Relaxed surfaces of SnTa2Zr4O14 (C2/c)

Miller indices refer to the conventional cell with roughly a = 37.7 Å, b = 5.1 Å, c = 5.4 Å, beta = 95.0°. A slab's termination, or an adsorbate's site, needn't be the most stable one. Unless it was free, the lattice is the bulk crystal's, which may come from another functional.

A (51-1) slab (112 O, 8 Sn, 16 Ta and 32 Zr atoms), relaxed in r2SCAN with the first 82 atoms held:
168
Lattice="7.4197 0 0 -2.3397 20.5677 0 0 0 29.877" pbc="T T F"
O 0.345 9.448 11.967
O 1.124 12.3 11.98
O 0.557 17.061 11.988
O 3.822 8.915 12.056
O 0.153 6.96 12.196
O 1.51 19.647 12.205
O 6.279 4.519 12.311
Ta 0.668 4.987 12.295
Zr 5.863 8.024 12.307
Ta 4.312 5.015 12.359
O 2.574 6.042 12.409
Zr 1.923 8.123 12.531
O 0.322 0.588 12.632
O 1.562 3.362 12.688
O -0.243 14.832 12.81
O 3.614 15.403 12.805
O 4.521 18.421 12.784
Zr 4.208 10.927 13.116
Zr 1.814 13.994 13.121
O 5.973 12.162 13.21
O 3.504 12.868 13.276
Zr 0.243 11.036 13.365
Zr 5.269 14.104 13.37
O 4.956 6.609 13.702
O 5.863 9.628 13.681
O 2.3 10.199 13.676
O 2.835 1.1 13.798
O 4.075 3.874 13.854
Zr 0.135 16.908 13.955
O -0.517 18.989 14.077
Ta -2.255 20.015 14.127
Zr 3.614 17.006 14.179
Ta 1.389 20.043 14.191
O 3.198 20.511 14.175
O 0.547 5.384 14.282
O 1.904 18.07 14.29
O -1.764 16.116 14.43
O 1.5 7.97 14.498
O 0.933 12.73 14.506
O 1.712 15.582 14.519
Sn 2.399 2.938 14.855
Sn 5.937 3.012 15.022
O 0.341 10.402 15.447
O 4.284 10.936 15.358
O 5.063 13.788 15.371
O 4.496 18.548 15.379
O 0.369 0.567 15.595
O 4.092 8.448 15.587
O 2.798 6.007 15.702
Ta 4.607 6.475 15.686
Zr 2.382 9.512 15.698
Ta 0.831 6.503 15.75
O 6.513 7.529 15.8
Zr 5.861 9.61 15.922
O 4.261 2.076 16.023
O 5.501 4.85 16.079
O 3.696 16.319 16.201
O 0.133 16.89 16.196
O 1.04 19.909 16.175
Zr 0.727 12.414 16.507
Zr -1.667 15.482 16.512
O 2.492 13.65 16.601
O 0.023 14.356 16.667
Zr 4.182 12.524 16.756
Zr 1.788 15.591 16.761
O 1.475 8.097 17.093
O 2.382 11.115 17.072
O -1.181 11.686 17.067
O 6.773 2.588 17.189
O 0.594 5.362 17.245
Zr 4.073 18.395 17.346
Ta 4.024 0.935 17.518
O 3.422 20.476 17.468
Ta 0.248 0.963 17.582
O 2.057 1.431 17.566
Zr 0.133 18.494 17.57
O 4.486 6.871 17.672
O -1.577 19.558 17.681
O 2.174 17.603 17.821
O 5.439 9.457 17.889
O 4.872 14.218 17.897
O -1.769 17.07 17.91
O -0.173 2.431 7.42
O 0.923 5.199 7.757
Sn 5.393 0.036 8.182
O 3.992 7.99 8.568
O 4.622 10.989 8.595
O 2.355 3.127 8.69
Ta 0.339 3.531 8.662
O 3.665 5.505 8.663
O -0.024 7.643 8.676
O 5.935 4.556 8.92
Zr 1.804 6.422 8.955
O 4.918 1.902 9.052
Ta 4.096 3.602 9.119
Zr 5.446 6.748 9.125
O 1.53 19.691 9.26
O 3.369 13.612 9.426
O 2.019 10.69 9.543
O -0.222 13.815 9.453
O 0.565 16.913 9.539
Zr 5.304 12.451 9.712
Zr 0.328 9.379 9.838
Zr 3.801 9.62 9.804
O -0.354 11.331 9.802
Zr 1.367 12.649 10.007
O 4.099 20.089 10.117
O 0.17 2.418 10.338
O 1.973 8.178 10.317
O 5.802 8.736 10.341
O 1.046 5.2 10.38
O 5.303 16.638 10.368
Zr 3.618 15.323 10.599
O 2.994 17.499 10.593
Ta 1.082 18.517 10.609
Zr -0.258 15.551 10.682
O -0.86 18.964 10.713
Ta 4.75 18.485 10.894
O 3.905 3.778 10.971
O 4.999 6.438 11.058
O 4.43 11.292 11.12
O 1.725 14.615 11.085
O 5.224 14.178 11.154
Sn 6.021 1.429 11.321
Sn 1.986 1.54 11.552
Sn 6.349 4.41 18.325
Sn 2.315 4.521 18.556
O 0.772 12.34 18.723
O 4.271 11.903 18.792
O 1.566 15.226 18.757
O 0.997 20.08 18.819
O 4.431 2.172 18.906
Ta 1.246 8.033 18.983
O -0.564 7.554 19.164
Zr -1.166 10.967 19.195
Ta 4.914 8.001 19.268
O 3.002 9.019 19.284
Zr 2.378 11.195 19.278
O 7.289 0.75 19.497
O 0.746 3.532 19.539
O 0.693 9.88 19.509
O 0.194 17.782 19.536
O 4.023 18.34 19.56
O 1.897 6.429 19.76
Zr 4.629 13.869 19.87
Zr -1.751 17.139 20.039
O -1.069 15.187 20.075
Zr 2.195 16.898 20.073
Zr 0.692 14.067 20.165
O 5.431 9.605 20.338
O 3.977 15.828 20.334
O -1.202 12.703 20.424
O 2.627 12.906 20.451
O 4.466 6.827 20.617
Ta 4.24 2.349 20.758
O 3.418 4.049 20.825
Zr 0.55 19.77 20.752
Zr 4.192 20.096 20.922
O 2.401 1.395 20.957
O 4.671 0.445 21.214
Ta 0.577 2.42 21.215
O 5.981 2.824 21.187
O -1.399 18.875 21.201
O 1.374 15.529 21.282
O 2.004 18.528 21.309
Sn 2.943 5.915 21.695
O -0.007 0.752 22.12
O 1.089 3.519 22.457

A (71-1) slab (112 O, 8 Sn, 16 Ta and 32 Zr atoms), relaxed in r2SCAN with the first 74 atoms held:
168
Lattice="7.4197 0 0 1.5991 22.3144 0 0 0 28.2106" pbc="T T F"
O 6.179 6.002 11.671
O 3.06 12.346 11.701
O 4.509 22.304 11.747
O 2.322 5.439 11.762
O 7.986 21.79 11.916
Zr 4.379 4.659 12.197
O 5.762 11.26 12.248
Ta 3.954 10.8 12.336
Ta 7.73 10.762 12.276
Zr 2.607 20.949 12.3
Zr 0.414 4.804 12.427
O 2.048 9.74 12.384
O 4.317 19.88 12.352
O 6.069 3.569 12.521
Sn 2.624 14.323 12.465
Zr 6.087 21.08 12.507
O 1.118 2.861 12.564
Zr 2.699 7.665 12.579
Sn 6.162 14.421 12.62
Zr 6.773 1.626 12.659
O 4.469 8.865 12.733
Ta 4.832 17.945 12.749
O 6.738 19.004 12.702
Zr 6.179 7.796 12.785
O 3.023 17.485 12.837
Ta 8.476 17.982 12.809
Zr 2.808 1.771 12.888
O 0.8 6.954 13.169
O 4.865 0.991 13.323
O 4.277 6.44 13.338
O 1.008 0.428 13.415
O 5.726 16.399 13.385
O 8.014 12.091 13.558
O 7.061 9.502 13.737
O 3.498 3.62 13.758
O 4.486 13.648 13.751
O 1.701 19.762 13.894
O 3.605 10.968 14.317
O 7.628 4.796 14.453
O 8.239 17.082 14.46
O 5.664 21.228 14.473
O 4.711 18.639 14.653
O 2.698 7.988 14.796
O 6.999 14.331 14.826
O 6.849 1.975 14.872
O 6.261 7.424 14.888
O 2.906 1.461 15.042
Zr 0.898 6.644 15.323
Zr 4.947 0.62 15.425
Ta 4.249 12.748 15.402
O 2.282 13.245 15.374
O 5.987 11.726 15.509
Ta 7.893 12.785 15.461
O 8.256 21.865 15.477
Zr 1.007 0.751 15.632
O 2.588 5.555 15.647
Zr 4.353 6.79 15.552
Sn 6.563 16.309 15.591
O 5.057 4.846 15.689
Zr 6.638 9.65 15.704
Sn 2.681 16.407 15.745
Zr 3.292 3.611 15.784
O 3.257 20.99 15.827
Zr 2.698 9.781 15.911
O 0.988 10.85 15.859
Ta 8.771 19.93 15.875
Ta 4.995 19.968 15.934
Zr 6.747 3.757 16.013
O 6.962 19.47 15.962
O 4.739 8.94 16.294
O 1.384 2.977 16.448
O 4.947 2.413 16.54
O 0.796 8.426 16.464
O 2.245 18.384 16.51
O 4.088 9.769 7.686
O 7.185 0.961 8.175
O 3.13 6.872 8.19
O 5.006 17.41 8.263
O 6.667 10.016 8.371
O 3.902 14.606 8.414
O 5.925 3.663 8.615
O 2.33 3.88 8.603
O 8.184 20.332 8.59
Sn 5.071 11.337 8.666
O 4.119 19.995 8.763
O 7.865 6.727 9.002
Ta 3.624 8.541 8.979
O 4.589 0.808 9.147
Zr 0.449 2.567 9.052
O 1.726 9.088 9.053
O 7.781 17.888 9.085
Zr 5.909 18.808 9.219
O 2.217 1.48 9.291
Zr 3.949 2.807 9.307
O 5.53 7.611 9.25
Ta 7.346 8.65 9.341
Zr 2.175 19.174 9.346
Zr 6.175 5.541 9.507
O 6.452 15.527 9.499
Ta 4.429 15.903 9.452
O 2.615 16.965 9.498
Zr 2.253 5.718 9.589
Sn 2.112 12.435 9.575
Zr 7.966 22.109 9.586
Zr 4.492 21.884 9.653
Ta 8.192 16.078 9.848
O 4.269 4.933 10.096
O 0.381 4.495 10.248
O 1.566 14.388 10.156
O 6.138 20.767 10.303
O 2.548 21.335 10.255
O 4.097 10.109 10.361
O 7.006 1.655 10.629
O 7.965 11.587 10.638
O 3.035 7.503 10.657
O 5.176 17.842 10.83
O 7.104 8.917 11.221
O 3.742 2.741 11.292
O 4.226 15.112 11.269
O 1.739 19.182 11.309
O 8.004 16.569 11.637
O 4.721 14.161 16.573
O 7.383 5.675 16.919
O 3.566 11.548 16.902
O 8.499 15.618 16.942
O 5.621 21.813 16.989
O 7.549 12.888 17.381
O 0.671 0.913 17.553
O 4.119 6.761 17.581
O 4.76 19.143 17.573
O 8.628 20.621 17.849
O 6.586 9.963 17.908
O 3.324 3.921 17.963
O 2.757 9.395 17.956
O 6.857 3.483 18.115
O 3.74 16.342 18.054
Ta 4.533 14.652 18.363
Zr 1.453 2.697 18.622
Zr 4.759 8.621 18.624
Zr 0.813 8.846 18.557
Sn 3.193 18.295 18.635
Zr 4.951 2.874 18.703
O 2.69 13.765 18.712
O 6.272 15.203 18.712
Ta 8.295 14.827 18.758
Zr 7.176 5.609 18.904
O 1.489 6.936 18.919
Zr 3.13 11.556 18.864
Ta 5.379 22.08 18.87
O 5.596 0.805 18.96
Zr 6.816 11.922 18.991
O 6.537 7.608 19.064
O 4.944 12.842 19.125
O 3.261 1.689 19.208
Zr 3.257 5.848 19.158
O 3.579 21.642 19.157
Ta 1.681 22.189 19.231
O 1.186 10.735 19.448
Sn 7.654 19.393 19.545
O 1.376 4.536 19.607
O 5.2 4.753 19.595
O 4.541 10.398 19.621
O 1.403 16.124 19.796
O 6.058 20.714 19.839
O 7.718 13.32 19.948
O 0.576 1.544 20.021
O 3.941 7.454 20.035
O 8.637 20.961 20.525

A (511) slab (112 O, 8 Sn, 16 Ta and 32 Zr atoms), relaxed in r2SCAN:
168
Lattice="7.4197 0 0 0.2251 21.4438 0 0 0 28.786" pbc="T T F"
O 5.517 5.085 7.599
O 3.754 0.107 7.709
O 3.654 2.982 7.902
O 1.868 5.22 7.905
O 0.702 1.546 8.343
Zr 3.811 6.018 8.297
O 1.556 20.002 8.413
Zr 7.292 6.128 8.494
O 0.706 7.896 8.466
Zr 1.86 3.19 8.643
O 5.829 14.273 8.73
Zr 5.327 3.349 8.973
O 5.501 7.113 9.045
O 3.508 12.643 8.95
O 1.847 14.744 9.144
O 6.351 20.864 9.106
O 7.314 4.067 9.252
O 4.148 16.373 9.305
Ta 4.393 21.24 9.35
Ta 0.728 21.355 9.345
Ta 3.879 14.512 9.445
O 4.945 9.987 9.536
Sn 5.631 17.89 9.472
O 3.106 7.41 9.623
Sn 2.079 18.365 9.573
O 4.009 19.295 9.615
O 3.98 4.715 9.745
Ta 7.45 14.498 9.675
O 1.279 10.337 9.849
O 4.945 1.604 9.92
Zr 3.253 11.132 10.181
O 2.441 0.447 10.284
Zr 1.363 8.248 10.343
Zr 6.651 10.833 10.396
O 0.419 6.304 10.453
O 7.471 12.88 10.611
O 1.994 3.294 10.704
Zr 4.844 8.073 10.717
O 6.977 15.9 10.708
O 0.065 0.966 11.047
O 0.825 19.808 10.964
O 6.784 8.887 11.073
O 5.758 3.599 11.236
O 4.135 14.229 11.219
O 4.959 11.715 11.274
Zr 0.267 4.485 11.435
O 3.211 9.265 11.431
O 5.616 18.146 11.653
O 5.023 21.136 11.743
Zr 3.735 4.425 11.801
O 4.604 6.324 11.821
Zr 5.779 1.557 11.897
O 2.454 12.196 11.944
Zr 1.913 1.455 12.054
O 7.36 10.987 12.347
O 2.006 5.215 12.443
O 2.973 19.108 12.42
O 3.777 2.374 12.512
O 1.033 14.679 12.627
O 1.304 8.068 12.664
Ta 4.766 19.493 12.728
O 0.39 2.751 12.801
Ta 0.728 12.833 12.764
Ta 4.372 12.79 12.834
Sn 2.658 16.071 12.846
Sn 6.459 16.326 12.762
Ta 1.003 19.466 12.805
O 0.748 17.583 12.876
O 6.971 5.6 13.045
O 5.228 8.492 13.084
O 6.176 13.224 13.099
O 1.763 21.302 13.219
Zr 7.151 9.265 13.386
Zr 3.162 9.145 13.541
O 6.709 20.053 13.602
O 4.409 4.564 13.761
O 3.513 14.164 13.842
Zr 5.298 6.458 13.859
O 4.105 11.176 13.878
O 5.845 1.524 14.024
Zr 1.331 6.309 14.05
O 3.244 7.177 14.241
O 4.774 18.07 14.244
O 4.274 20.644 14.341
O 1.489 9.853 14.445
O 2.294 1.876 14.545
O 0.989 12.427 14.542
Zr 4.207 2.745 14.736
O 7.112 7.529 14.762
Zr 0.24 2.595 14.927
O 2.25 16.333 14.944
O 1.658 19.322 14.908
O 1.129 4.489 15.025
O 6.474 10.444 15.185
Zr 2.601 21.353 15.245
Zr 6.032 21.232 15.4
O 4 9.196 15.567
O 0.31 0.561 15.702
O 5.986 3.453 15.741
O 7.007 17.273 15.687
O 5.015 12.914 15.91
Sn 3.105 14.426 15.94
O 5.148 6.302 15.985
Ta 4.76 11.031 15.981
Sn 6.723 14.171 16.024
Ta 1.391 17.707 15.952
Ta 5.035 17.665 16.022
O 4.234 0.985 16.122
Ta 0.997 11.004 16.058
O 4.731 15.818 16.159
O 3.532 3.838 16.343
O 1.761 6.68 16.274
O 2.79 11.389 16.366
O 5.822 19.51 16.439
Zr 3.625 7.598 16.732
O 3.309 18.301 16.843
Zr 7.179 7.497 16.889
O 0.933 2.729 16.965
Zr 1.803 4.629 16.985
O 0.74 9.361 17.043
O 0.147 12.352 17.134
Zr 5.27 4.569 17.351
O 2.552 21.233 17.355
O 7.199 5.455 17.55
O 0.805 18.782 17.512
O 1.628 16.268 17.567
O 6.173 0.167 17.714
O 5.473 8.088 17.739
O 4.938 10.689 17.822
Zr 0.694 0.98 18.069
O 3.544 5.76 18.082
O 6.206 14.597 18.078
O 5.712 17.617 18.175
O 5.119 2.749 18.333
Zr 4.175 0.806 18.443
Zr 6.531 19.665 18.39
O 3.097 8.606 18.503
Zr 2.51 19.365 18.605
O 0.593 7.449 18.866
O 4.484 20.16 18.937
O 1.558 4.338 19.041
Ta 5.732 15.999 19.111
O 2.432 1.644 19.163
O 1.755 11.202 19.171
Sn 3.684 12.132 19.213
Sn 0.132 12.607 19.314
Ta 1.884 15.985 19.341
O 0.818 20.51 19.25
Ta 5.035 9.143 19.441
Ta 1.37 9.257 19.436
O 5.643 4.986 19.534
O 1.615 14.124 19.481
O 3.916 15.753 19.642
O 0.037 1.941 19.741
O 6.832 9.633 19.68
Zr 0.211 5.704 19.813
O 2.255 17.854 19.836
Zr 3.678 5.864 20.143
O 7.353 16.224 20.056
O 4.832 1.158 20.32
Zr 5.666 2.925 20.292
O 4.836 7.507 20.443
O 4.207 10.496 20.373
Zr 1.727 3.036 20.489
O 3.67 3.834 20.881
O 1.884 6.072 20.884
O 1.784 8.946 21.077
O 7.441 3.969 21.187

A (111) slab (84 O, 6 Sn, 12 Ta and 24 Zr atoms), relaxed in r2SCAN with the first 48 atoms held:
126
Lattice="7.4197 0 0 0.6831 19.0486 0 0 0 28.1831" pbc="T T F"
O 7.519 13.484 11.797
O 6.22 15.787 11.827
O 3.518 16.966 12.126
O 1.562 0.423 12.396
O 6.279 1.602 12.695
O 4.981 3.905 12.725
Ta 0.668 2.007 12.931
O 1.924 5.743 12.92
O 4.605 8.911 12.909
Ta 4.312 1.996 13.001
Zr 0.269 7.143 13.136
O 1.254 10.882 13.147
O 5.781 6.228 13.221
O 4.063 14.21 13.196
Zr 3.724 7.102 13.405
O 5.197 11.381 13.357
Zr 7.096 12.305 13.378
O 1.052 15.555 13.361
O 2.574 2.837 13.59
Zr 3.156 12.268 13.62
O 4.075 0.233 13.655
O 0.153 3.727 13.901
O 2.034 8.137 13.875
Sn 3.082 17.956 14.001
Sn 6.62 17.929 14.182
O 6.985 8.699 14.308
O 1.446 13.109 14.282
O 4.944 16.603 14.528
Zr 5.863 4.568 14.563
O 6.445 13.999 14.593
O 0.547 1.281 14.822
Zr 1.923 4.531 14.805
O 3.822 5.455 14.826
Zr 5.295 9.734 14.778
O 4.956 2.627 14.987
O 0.345 5.954 15.036
Zr 1.33 9.693 15.047
O 3.238 10.608 14.962
Ta 4.707 14.84 15.183
O 4.414 7.926 15.274
O 7.095 11.094 15.263
Ta 0.931 14.83 15.252
O 4.038 12.931 15.458
O 2.74 15.234 15.488
O 7.457 16.413 15.788
O 6.184 18.919 16.057
O 2.798 1.049 16.356
O 1.5 3.352 16.386
O 7.243 2.334 7.478
Sn 6.615 0.332 7.815
O 4.852 1.247 8.371
O 2.32 2.334 8.901
O 0.857 4.606 9.148
Ta 0.387 2.774 9.165
O 0.652 9.406 9.206
O 5.542 6.463 9.336
Ta 4.072 2.444 9.522
O 1.958 6.919 9.61
O 4.877 11.824 9.579
O 1.347 12.115 9.614
O 0.106 0.875 9.722
O 7.575 14.724 9.656
Zr 3.871 7.626 9.757
Zr 7.328 7.691 9.792
O 5.928 3.351 9.901
Zr 3.222 12.939 9.963
Zr 6.788 12.975 9.988
O 3.659 4.336 10.091
O 5.544 8.847 10.118
O 4.886 14.244 10.202
Sn 2.422 18.621 10.413
O 3.124 9.388 10.536
Zr 1.869 5.098 10.812
Zr 1.281 10.306 10.88
O 1.01 17.208 10.869
Zr 5.498 5.071 11.032
O 2.569 14.65 10.97
O 3.898 1.627 11.189
O 7.35 6.027 11.232
O 1.018 3.174 11.333
Zr 4.884 10.322 11.333
O 6.777 11.194 11.302
O 3.89 6.499 11.388
Ta 0.707 15.499 11.435
O 0.435 8.519 11.594
O 3.204 11.781 11.589
Ta 4.392 15.381 11.747
Ta 4.626 1.455 16.436
O 5.815 5.056 16.594
O 1.164 8.317 16.589
Ta 0.892 1.337 16.748
Zr 4.134 6.515 16.85
O 5.128 10.337 16.795
O 0.581 13.662 16.85
O 2.242 5.642 16.881
O 1.669 10.81 16.951
O 5.121 15.209 16.994
O 6.45 2.187 17.213
Zr 3.52 11.765 17.151
Zr 0.319 6.531 17.304
O 1.272 18.677 17.314
Zr 7.15 11.738 17.371
O 5.894 7.449 17.647
Sn 7.28 17.264 17.77
O 4.133 2.592 17.981
O 3.475 7.989 18.065
O 5.36 12.501 18.092
Zr 2.231 3.862 18.195
Zr 5.797 3.898 18.22
O 3.091 13.485 18.282
Zr 1.691 9.145 18.391
Zr 5.148 9.21 18.426
O 1.443 2.113 18.527
O 1.493 15.961 18.461
O 0.252 4.721 18.569
O 4.141 5.012 18.604
O 7.061 9.917 18.573
Ta 4.947 14.392 18.661
O 3.477 10.373 18.847
O 0.948 7.43 18.977
O 0.743 12.23 19.035
Ta 1.213 14.063 19.018
O 6.699 14.503 19.282
O 4.167 15.589 19.812
Sn 2.404 16.504 20.368
O 1.776 14.502 20.705

A (310) slab (84 O, 6 Sn, 12 Ta and 24 Zr atoms), relaxed in r2SCAN:
126
Lattice="5.406 0 0 -1.4512 20.3191 0 0 0 31.4434" pbc="T T F"
O 0.672 9.602 7.512
Zr 0.463 7.654 8.045
O 4.466 6.038 8.217
O 2.238 12.041 8.244
O 1.643 5.977 8.308
O 2.221 8.356 8.929
Ta 1.811 10.355 8.921
Sn 3.936 12.917 9.055
Zr 0.336 4.664 9.411
O 3.152 14.765 9.52
O 4.235 3.352 9.709
Zr 3.157 6.729 9.652
O -0.537 8.073 9.658
O 1.467 2.997 9.854
O 3.471 10.381 9.968
O 0.69 10.493 10.366
O -0.708 17.019 10.586
Zr 1.052 1.182 10.816
O 1.815 5.471 10.793
O 4.544 5.599 10.869
Ta 3.365 15.726 11.111
O 3.617 19.962 11.057
Zr 3.06 3.771 11.236
O 0.775 19.86 11.175
Ta 4.633 9.427 11.251
O 3.119 8.259 11.689
O 2.642 1.905 11.909
O 1.698 15.022 11.912
Zr -0.528 18.43 11.999
O 0.416 8.074 12.212
O -1.003 14.663 12.202
O -0.059 1.831 12.286
O 2.918 17.328 12.274
Sn 2.545 12.209 12.384
Zr 3.772 0.286 12.56
Zr 0.321 5.887 12.591
O 4.407 10.685 12.604
O 4.147 4.203 13.003
O 1.437 4.178 13.061
O 1.718 10.437 13.256
O 0.327 16.924 13.258
Ta 2.071 8.582 13.425
Ta 0.529 14.928 13.411
O 2.074 6.549 13.521
O 0.819 13.024 13.556
O 1.059 19.322 13.675
O 3.728 19.288 13.662
Zr 0.174 2.813 14.102
Zr 2.187 17.628 14.136
O 3.485 12.752 14.223
O 4.768 6.215 14.312
O 3.918 1.484 14.376
Sn -0.105 11.313 14.488
Zr 2.965 5.056 14.557
O 3.546 8.592 14.615
O 2.125 15.428 14.574
O 1.215 1.276 14.908
O 0.835 8.419 14.957
O -0.584 15.151 15.167
Zr -0.413 19.593 15.371
O 1.687 3.711 15.565
O 4.39 3.703 15.644
Ta 3.154 13.985 15.633
Ta 4.756 7.587 15.81
O 3.52 17.869 15.8
O 0.817 17.861 15.878
Zr 2.916 1.979 16.073
O 3.088 6.421 16.276
O 1.669 13.154 16.486
O 1.288 20.297 16.536
O 4.364 12.98 16.829
O 0.379 6.144 16.87
Zr -0.461 16.517 16.887
Sn 2.609 10.259 16.956
O 3.142 15.357 17.132
O -1.414 20.088 17.067
O 4.425 8.821 17.221
Zr 0.316 3.944 17.307
Zr 2.329 18.759 17.342
O 1.444 2.25 17.769
O 4.181 2.284 17.782
O 1.685 8.549 17.887
O 0.429 15.023 17.923
Ta 1.975 6.644 18.032
Ta 0.433 12.99 18.018
O 2.177 4.648 18.186
O 0.785 11.135 18.188
O 1.067 17.394 18.382
O 3.763 17.37 18.44
O 3.502 10.887 18.839
Zr 0.183 0.967 18.883
Zr 2.183 15.686 18.852
Sn -0.041 9.363 19.06
O 4.992 4.244 19.169
O 3.507 6.909 19.242
O 2.087 13.499 19.231
O 2.563 19.741 19.157
Zr 3.032 3.143 19.444
O 0.806 6.55 19.532
O -0.138 19.667 19.534
O -0.616 13.313 19.754
Ta 3.276 12.146 20.192
Zr -0.556 17.801 20.208
O 1.728 1.713 20.268
Ta 4.544 5.847 20.332
O 4.293 1.61 20.386
Zr 2.903 0.071 20.627
O 3.366 15.973 20.575
O 0.688 16.101 20.65
O 3.212 4.554 20.858
O 1.814 11.079 21.077
O 4.439 11.192 21.476
O 1.037 18.575 21.59
O 3.675 18.221 21.734
O 3.041 13.499 21.786
Zr -0.653 14.843 21.791
O 4.758 6.807 21.923
Zr 2.168 16.908 22.032
Sn 3.974 8.655 22.389
Ta 0.693 11.218 22.522
O 0.282 13.216 22.514
O 0.861 15.595 23.135
O 0.265 9.531 23.199
O 3.444 15.535 23.226
Zr 2.04 13.919 23.399
O 1.832 11.971 23.931

A (001) slab (56 O, 4 Sn, 8 Ta and 16 Zr atoms), relaxed in r2SCAN with the first 32 atoms held:
84
Lattice="5.082 0 0 2.541 18.8908 0 0 0 25.9443" pbc="T T F"
Ta 3.763 3.592 11.003
O 4.782 10.438 11.033
Zr 3.625 8.738 11.285
O 4.781 15.762 11.367
Sn 1.396 0.727 11.625
Zr 1.103 6.42 11.565
Zr 3.644 13.924 11.684
O 2.24 4.582 11.882
Zr 6.166 11.606 11.964
O 2.241 9.907 12.217
Ta 6.304 16.752 12.247
O 4.876 3.269 12.468
O 2.087 14.919 12.494
O 5.093 7.944 12.59
O 5.478 18.428 12.57
O 2.593 7.441 12.89
O 5.03 13.111 13.054
O 2.145 2.124 13.375
O 2.53 12.608 13.355
O 5.536 5.632 13.451
O 2.747 17.283 13.476
Ta 1.319 3.8 13.698
O 5.382 10.645 13.728
Zr 1.457 8.946 13.98
O 5.383 15.969 14.062
Sn 3.686 0.934 14.32
Zr 3.979 6.628 14.26
Zr 6.52 14.132 14.379
O 2.842 4.79 14.577
Zr 3.998 11.814 14.659
O 2.841 10.114 14.912
Ta 3.86 16.96 14.942
O 1.725 2.437 7.505
O 5.064 5.171 7.709
O 2.53 7.478 7.666
O 2.939 16.779 7.933
O 2.674 12.557 8.091
O 5.247 10.295 8.157
Ta 1.051 3.799 8.458
Sn 3.156 0.82 8.588
Zr 1.334 8.783 8.669
O 5.315 15.378 8.664
Zr 3.705 6.331 8.771
Zr 6.557 13.877 9.069
O 2.587 4.626 9.224
Zr 3.899 11.445 9.195
Ta 3.878 16.531 9.374
O 5.015 2.901 9.628
O 2.73 9.805 9.564
O 4.961 7.759 9.706
O 4.588 18.368 9.697
O 2.946 14.799 9.912
O 5.128 12.884 10.228
O 2.433 7.296 10.282
O 2.767 2.03 10.459
O 4.703 5.34 10.588
O 2.562 12.413 10.745
O 7.372 17.121 10.791
O 5.333 3.431 15.154
O 5.061 8.139 15.2
O 2.92 15.212 15.356
O 4.856 18.522 15.485
O 2.495 7.668 15.716
O 5.19 13.256 15.662
O 4.677 5.753 16.033
O 3.035 2.184 16.248
O 2.662 12.793 16.238
O 2.608 17.651 16.317
O 4.893 10.747 16.38
Ta 3.745 4.021 16.57
Zr 3.724 9.107 16.75
O 5.036 15.926 16.72
Zr 1.066 6.675 16.875
Zr 3.918 14.221 17.173
O 2.308 5.173 17.28
Zr 6.289 11.769 17.276
Sn 1.926 0.841 17.356
Ta 6.572 16.753 17.487
O 2.376 10.257 17.788
O 4.949 7.995 17.854
O 4.684 3.773 18.011
O 2.559 15.381 18.235
O 5.093 13.074 18.278
O 5.898 18.115 18.439
